Relaxed structures: P6/mmm YCu5(0001) on P-3m1 NiTe2(0001)

4 cells of YCu5(0001) on 7 of NiTe2(0001), with [2-1-10] along [5-4-10]; the film is strained by +1.9% and +1.9% in the plane and −1.3% along its normal. The learned potential PET-MAD placed the film on the substrate, for up to three pairs of terminations. DFT then relaxed up to 6 Å on each side of the interface, with the rest of the substrate held and the rest of the film rigid, and the same atoms of each slab alone.

The interface (60 Cu, 21 Ni, 42 Te and 12 Y atoms), relaxed in r2SCAN+rVV10:
135
Lattice="-1.9245 10.0001 0 -7.6981 -6.6667 0 0 0 38.4" pbc="T T F"
Te -7.698 -2.228 6.532
Te -3.849 -2.228 6.532
Te -5.774 1.106 6.532
Te -1.925 1.106 6.532
Te -7.698 4.439 6.532
Te -3.849 4.439 6.532
Te -1.925 7.772 6.532
Ni -5.773 -3.341 7.858
Ni -7.697 -0.007 7.858
Ni -3.848 -0.007 7.858
Ni -5.773 3.326 7.858
Ni -1.924 3.326 7.858
Ni -3.848 6.659 7.858
Ni -1.924 9.993 7.858
Te -7.699 -4.45 9.137
Te -5.775 -1.116 9.137
Te -1.926 -1.116 9.137
Te -7.699 2.217 9.137
Te -3.85 2.217 9.137
Te -5.775 5.55 9.137
Te -1.926 5.55 9.137
Te -7.698 -2.222 11.871
Te -3.849 -2.222 11.871
Te -5.773 1.111 11.871
Te -1.924 1.111 11.871
Te -7.698 4.444 11.871
Te -3.849 4.444 11.871
Te -1.925 7.778 11.871
Ni -5.773 -3.333 13.173
Ni -7.698 0 13.173
Ni -3.849 0 13.173
Ni 0 0 13.173
Ni -5.773 3.333 13.173
Ni -1.925 3.333 13.173
Ni -3.849 6.667 13.173
Te -7.698 -4.445 14.476
Te -5.774 -1.111 14.476
Te -1.924 -1.111 14.476
Te -7.698 2.222 14.476
Te -3.849 2.222 14.476
Te -5.773 5.556 14.476
Te -1.924 5.556 14.476
Te -3.731 4.421 16.998
Te -1.926 7.857 17.033
Te -3.919 -2.276 17.058
Te -7.624 -2.217 17.178
Te -5.776 1.113 17.169
Te -1.928 1.125 17.152
Te -7.669 4.387 17.214
Ni -5.668 3.343 18.342
Ni -3.835 6.65 18.283
Ni -7.719 0.018 18.373
Ni -3.858 -0.022 18.379
Ni -1.911 3.35 18.429
Ni -5.73 -3.365 18.502
Ni -1.954 9.969 18.461
Te -2.068 -1.203 19.695
Te -5.62 5.431 19.733
Te -1.911 5.644 19.679
Te -7.702 -4.47 19.778
Te -3.877 2.271 19.965
Te -5.653 -1.197 20.063
Te -7.928 2.07 20.121
Cu -3.643 -1.056 21.964
Cu -8.82 0.311 21.971
Cu -5.039 4.066 21.994
Cu -3.913 6.684 21.962
Cu -7.104 -1.663 22.12
Cu -2.784 1.435 22.126
Cu -7.605 3.621 22.131
Cu -7.762 -4.448 22.229
Y -4.994 -3.629 22.229
Y -5.829 1.119 22.246
Y -0.742 -0.565 22.267
Y -2.131 4.227 22.295
Cu -2.937 -2.22 24.04
Cu -4.395 5.302 24.043
Cu -2.475 6.937 24.035
Cu -7.31 -3.016 24.141
Cu -5.356 -1.337 24.058
Cu -7.786 -0.517 24.086
Cu -3.437 0.246 24.081
Cu -8.192 1.94 24.068
Cu -3.949 2.755 24.055
Cu -6.272 3.627 24.098
Cu -6.744 -5.528 24.15
Cu -1.506 1.907 24.153
Cu -7.75 -4.43 26.096
Y -4.863 -3.868 26.086
Cu -6.795 -1.632 26.071
Cu -3.895 -1.108 26.062
Y -1.004 -0.545 26.09
Cu -8.726 0.564 26.063
Y -5.829 1.119 26.075
Cu -2.965 1.665 26.07
Cu -7.729 3.333 26.079
Cu -4.853 3.907 26.065
Y -1.987 4.449 26.118
Cu -3.899 6.68 26.051
Cu -6.786 -5.543 28.052
Cu -7.269 -3.043 28.052
Cu -2.937 -2.209 28.052
Cu -5.344 -1.376 28.052
Cu -7.748 -0.543 28.052
Cu -3.42 0.29 28.052
Cu -8.232 1.957 28.052
Cu -1.495 1.957 28.052
Cu -3.899 2.791 28.052
Cu -6.306 3.624 28.052
Cu -4.383 5.29 28.052
Cu -2.457 6.957 28.052
Cu -7.75 -4.432 30.009
Cu -6.788 -1.653 30.009
Cu -3.901 -1.099 30.009
Cu -8.713 0.568 30.009
Cu -2.939 1.68 30.009
Cu -7.75 3.347 30.009
Cu -4.863 3.901 30.009
Cu -3.901 6.68 30.009
Y -4.865 -3.878 30.076
Y -1.016 -0.544 30.076
Y -5.827 1.122 30.076
Y -1.978 4.456 30.076
Cu -6.789 -5.543 31.919
Cu -7.273 -3.041 31.918
Cu -2.94 -2.21 31.919
Cu -5.345 -1.38 31.918
Cu -7.752 -0.543 31.919
Cu -3.424 0.292 31.918
Cu -8.235 1.959 31.918
Cu -1.496 1.954 31.918
Cu -3.903 2.79 31.919
Cu -6.307 3.62 31.918
Cu -4.386 5.292 31.918
Cu -2.458 6.954 31.918

The strained slab of P6/mmm YCu5(0001) alone (60 Cu and 12 Y atoms), relaxed in r2SCAN+rVV10:
72
Lattice="-1.9245 10.0001 0 -7.6981 -6.6667 0 0 0 23.04" pbc="T T F"
Cu -7.76 -4.453 6.62
Cu -6.776 -1.629 6.62
Cu -3.903 -1.126 6.62
Cu -8.708 0.55 6.62
Cu -2.92 1.704 6.62
Cu -7.737 3.362 6.62
Cu -4.866 3.883 6.62
Cu -3.896 6.701 6.62
Y -4.863 -3.878 6.765
Y -1.009 -0.544 6.765
Y -5.816 1.124 6.765
Y -1.972 4.461 6.765
Cu -6.783 -5.543 8.594
Cu -7.264 -3.043 8.586
Cu -2.934 -2.209 8.597
Cu -5.339 -1.376 8.595
Cu -7.745 -0.543 8.596
Cu -3.415 0.29 8.585
Cu -8.226 1.957 8.589
Cu -1.49 1.957 8.598
Cu -3.896 2.79 8.595
Cu -6.302 3.624 8.596
Cu -4.377 5.291 8.588
Cu -2.453 6.957 8.592
Cu -7.743 -4.432 10.577
Y -4.857 -3.875 10.558
Cu -6.782 -1.654 10.577
Cu -3.897 -1.097 10.577
Y -1.009 -0.542 10.558
Cu -8.71 0.567 10.577
Y -5.822 1.124 10.558
Cu -2.935 1.679 10.578
Cu -7.745 3.348 10.577
Cu -4.858 3.901 10.577
Y -1.971 4.456 10.558
Cu -3.893 6.68 10.577
Cu -6.781 -5.542 12.548
Cu -7.265 -3.043 12.55
Cu -2.932 -2.209 12.548
Cu -5.339 -1.375 12.549
Cu -7.743 -0.542 12.548
Cu -3.416 0.291 12.55
Cu -8.227 1.957 12.55
Cu -1.49 1.958 12.549
Cu -3.894 2.791 12.548
Cu -6.301 3.625 12.549
Cu -4.378 5.291 12.55
Cu -2.452 6.958 12.549
Cu -7.745 -4.432 14.506
Cu -6.783 -1.653 14.506
Cu -3.896 -1.098 14.506
Cu -8.708 0.568 14.506
Cu -2.934 1.681 14.506
Cu -7.745 3.348 14.506
Cu -4.859 3.902 14.506
Cu -3.896 6.681 14.506
Y -4.86 -3.877 14.573
Y -1.011 -0.544 14.573
Y -5.823 1.123 14.573
Y -1.974 4.456 14.573
Cu -6.785 -5.543 16.416
Cu -7.268 -3.041 16.415
Cu -2.936 -2.209 16.416
Cu -5.34 -1.379 16.415
Cu -7.747 -0.543 16.416
Cu -3.419 0.293 16.415
Cu -8.231 1.959 16.415
Cu -1.491 1.954 16.415
Cu -3.898 2.791 16.416
Cu -6.303 3.621 16.415
Cu -4.382 5.293 16.415
Cu -2.454 6.954 16.415

The interface (60 Cu, 21 Ni, 42 Te and 12 Y atoms), relaxed in r2SCAN+rVV10:
135
Lattice="-1.9245 10.0001 0 -7.6981 -6.6667 0 0 0 38.4" pbc="T T F"
Te -7.698 -2.228 6.529
Te -3.849 -2.228 6.529
Te -5.774 1.106 6.529
Te -1.925 1.106 6.529
Te -7.698 4.439 6.529
Te -3.849 4.439 6.529
Te -1.925 7.772 6.529
Ni -5.773 -3.341 7.855
Ni -7.697 -0.007 7.855
Ni -3.848 -0.007 7.855
Ni -5.773 3.326 7.855
Ni -1.924 3.326 7.855
Ni -3.848 6.659 7.855
Ni -1.924 9.993 7.855
Te -7.699 -4.45 9.134
Te -5.775 -1.116 9.134
Te -1.926 -1.116 9.134
Te -7.699 2.217 9.134
Te -3.85 2.217 9.134
Te -5.775 5.55 9.134
Te -1.926 5.55 9.134
Te -7.698 -2.222 11.868
Te -3.849 -2.222 11.868
Te -5.773 1.111 11.868
Te -1.924 1.111 11.868
Te -7.698 4.444 11.868
Te -3.849 4.444 11.868
Te -1.925 7.778 11.868
Ni -5.773 -3.333 13.17
Ni -7.698 0 13.17
Ni -3.849 0 13.17
Ni 0 0 13.17
Ni -5.773 3.333 13.17
Ni -1.925 3.333 13.17
Ni -3.849 6.667 13.17
Te -7.698 -4.445 14.473
Te -5.774 -1.111 14.473
Te -1.924 -1.111 14.473
Te -7.698 2.222 14.473
Te -3.849 2.222 14.473
Te -5.773 5.556 14.473
Te -1.924 5.556 14.473
Te -3.771 -2.202 17.029
Te -3.907 4.435 17.033
Te -1.875 7.69 17.049
Te -5.756 1.075 17.076
Te -7.668 -2.335 17.185
Te -1.831 1.139 17.193
Te -7.766 4.45 17.201
Ni -5.672 -3.325 18.382
Ni -7.667 -0.048 18.391
Ni -3.821 -0.014 18.375
Ni -5.773 3.299 18.377
Ni -1.976 3.361 18.383
Ni -3.839 6.642 18.354
Ni -1.925 9.899 18.421
Te -5.71 -1.151 19.726
Te -1.933 -1.11 19.734
Te -7.708 2.157 19.732
Te -3.852 2.225 19.727
Te -5.797 5.491 19.742
Te -1.884 5.516 19.73
Te -7.689 -4.48 20.725
Cu -5.777 -2.757 21.974
Cu -8.191 -1.978 22.01
Cu -1.881 0.512 22.009
Cu -9.075 3.035 21.98
Cu -2.407 2.997 21.969
Cu -7.192 4.737 22.005
Cu -6.228 -0.28 22.072
Cu -4.325 1.364 22.073
Cu -6.7 2.197 22.073
Cu -2.876 5.532 22.081
Cu -5.274 6.381 22.082
Cu -3.338 8.029 22.085
Y -7.683 -4.462 23.848
Y -3.819 -1.138 23.82
Y -8.648 0.535 23.818
Y -4.793 3.881 23.824
Cu -4.825 -3.869 24.003
Cu -6.741 -1.693 24.005
Cu -0.899 -0.56 24.006
Cu -5.751 1.096 24.02
Cu -2.854 1.625 24.004
Cu -7.674 3.336 24.006
Cu -1.919 4.389 24.005
Cu -3.825 6.64 24.015
Cu -5.762 -2.784 25.978
Cu -8.171 -1.965 25.971
Cu -6.245 -0.292 25.967
Cu -1.898 0.53 25.97
Cu -4.308 1.363 25.972
Cu -6.709 2.211 25.972
Cu -9.109 3.041 25.977
Cu -2.389 3.024 25.97
Cu -7.194 4.716 25.965
Cu -2.873 5.529 25.972
Cu -5.277 6.377 25.968
Cu -3.34 8.036 25.965
Y -7.678 -4.463 27.886
Cu -4.792 -3.906 27.948
Cu -6.716 -1.683 27.947
Y -3.829 -1.129 27.886
Cu -0.943 -0.573 27.948
Y -8.64 0.537 27.886
Cu -5.754 1.094 27.948
Cu -2.867 1.65 27.947
Cu -7.678 3.317 27.947
Y -4.791 3.871 27.886
Cu -1.905 4.427 27.948
Cu -3.829 6.65 27.947
Cu -5.753 -2.795 29.921
Cu -8.159 -1.962 29.922
Cu -6.234 -0.296 29.922
Cu -1.904 0.538 29.921
Cu -4.31 1.372 29.922
Cu -6.715 2.205 29.921
Cu -9.122 3.038 29.922
Cu -2.385 3.038 29.922
Cu -7.197 4.704 29.922
Cu -2.866 5.538 29.921
Cu -5.272 6.372 29.922
Cu -3.348 8.038 29.922
Y -7.68 -4.465 31.648
Y -3.831 -1.131 31.648
Y -8.643 0.536 31.648
Y -4.794 3.869 31.648
Cu -4.794 -3.906 31.905
Cu -6.717 -1.686 31.907
Cu -0.945 -0.573 31.905
Cu -5.756 1.094 31.905
Cu -2.867 1.647 31.907
Cu -7.679 3.314 31.907
Cu -1.907 4.427 31.905
Cu -3.83 6.647 31.907

The strained slab of P6/mmm YCu5(0001) alone (60 Cu and 12 Y atoms), relaxed in r2SCAN+rVV10:
72
Lattice="-1.9245 10.0001 0 -7.6981 -6.6667 0 0 0 23.04" pbc="T T F"
Cu -5.751 -2.793 6.597
Cu -8.156 -1.959 6.597
Cu -6.232 -0.293 6.597
Cu -1.902 0.54 6.597
Cu -4.308 1.374 6.598
Cu -6.713 2.208 6.597
Cu -9.119 3.041 6.597
Cu -2.383 3.04 6.596
Cu -7.194 4.707 6.597
Cu -2.864 5.54 6.597
Cu -5.27 6.374 6.597
Cu -3.345 8.04 6.597
Y -7.674 -4.459 8.368
Y -3.826 -1.125 8.368
Y -8.637 0.54 8.368
Y -4.788 3.873 8.368
Cu -4.787 -3.9 8.519
Cu -6.714 -1.685 8.519
Cu -0.937 -0.567 8.519
Cu -5.75 1.1 8.519
Cu -2.865 1.648 8.52
Cu -7.677 3.314 8.52
Cu -1.9 4.433 8.519
Cu -3.828 6.648 8.52
Cu -5.75 -2.793 10.481
Cu -8.156 -1.96 10.48
Cu -6.231 -0.293 10.475
Cu -1.901 0.54 10.481
Cu -4.307 1.373 10.48
Cu -6.712 2.207 10.481
Cu -9.118 3.04 10.481
Cu -2.382 3.04 10.475
Cu -7.193 4.707 10.474
Cu -2.863 5.54 10.481
Cu -5.269 6.373 10.481
Cu -3.344 8.04 10.475
Y -7.674 -4.461 12.396
Y -3.825 -1.128 12.396
Y -8.636 0.539 12.396
Y -4.787 3.872 12.396
Cu -4.788 -3.905 12.457
Cu -6.712 -1.682 12.456
Cu -0.939 -0.571 12.457
Cu -5.75 1.095 12.457
Cu -2.863 1.652 12.456
Cu -7.674 3.318 12.456
Cu -1.901 4.429 12.457
Cu -3.825 6.652 12.456
Cu -5.749 -2.794 14.43
Cu -8.155 -1.96 14.431
Cu -6.231 -0.294 14.431
Cu -1.9 0.54 14.43
Cu -4.306 1.373 14.431
Cu -6.711 2.206 14.43
Cu -9.118 3.04 14.431
Cu -2.382 3.039 14.431
Cu -7.193 4.706 14.431
Cu -2.862 5.54 14.43
Cu -5.269 6.373 14.431
Cu -3.344 8.039 14.431
Y -7.677 -4.463 16.157
Y -3.828 -1.13 16.157
Y -8.639 0.537 16.157
Y -4.79 3.87 16.157
Cu -4.79 -3.905 16.415
Cu -6.713 -1.684 16.416
Cu -0.941 -0.571 16.415
Cu -5.753 1.095 16.415
Cu -2.864 1.649 16.416
Cu -7.675 3.316 16.416
Cu -1.904 4.429 16.415
Cu -3.826 6.649 16.416
